Relaxed crystal structures

Nb2Co2GaSb (I-42d), relaxed in r2SCAN:
{"group": "I-42d", "cell": {"a": 5.817, "c": 11.602}, "sites": [["Ga", "4a", 0, 0, 0], ["Sb", "4b", 0, 0, 0.5], ["Nb", "8c", 0, 0, 0.2428], ["Co", "8d", 0.2483, 0.25, 0.125]]}

Nb2Rh2GaSb (I-42d), relaxed in r2SCAN:
{"group": "I-42d", "cell": {"a": 6.069, "c": 12.111}, "sites": [["Ga", "4a", 0, 0, 0], ["Sb", "4b", 0, 0, 0.5], ["Nb", "8c", 0, 0, 0.2441], ["Rh", "8d", 0.2461, 0.25, 0.125]]}

Nb2Co2GaSb (P-4m2), relaxed in r2SCAN:
{"group": "P-4m2", "cell": {"a": 4.114, "c": 5.804}, "sites": [["Ga", "1a", 0, 0, 0], ["Sb", "1c", 0.5, 0.5, 0.5], ["Nb", "1b", 0.5, 0.5, 0], ["Nb", "1d", 0, 0, 0.5], ["Co", "2g", 0, 0.5, 0.2521]]}

Nb2Ir2GaSb (I-42d), relaxed in r2SCAN:
{"group": "I-42d", "cell": {"a": 6.107, "c": 12.2}, "sites": [["Ga", "4a", 0, 0, 0], ["Sb", "4b", 0, 0, 0.5], ["Nb", "8c", 0, 0, 0.2445], ["Ir", "8d", 0.2458, 0.25, 0.125]]}

Nb2Co2GaSb (R3m), relaxed in r2SCAN:
{"group": "R3m", "cell": {"a": 4.097, "c": 20.218}, "sites": [["Ga", "3a", 0, 0, 0], ["Sb", "3a", 0, 0, 0.5002], ["Nb", "3a", 0, 0, 0.2558], ["Nb", "3a", 0, 0, 0.7442], ["Co", "3a", 0, 0, 0.1234], ["Co", "3a", 0, 0, 0.6263]]}
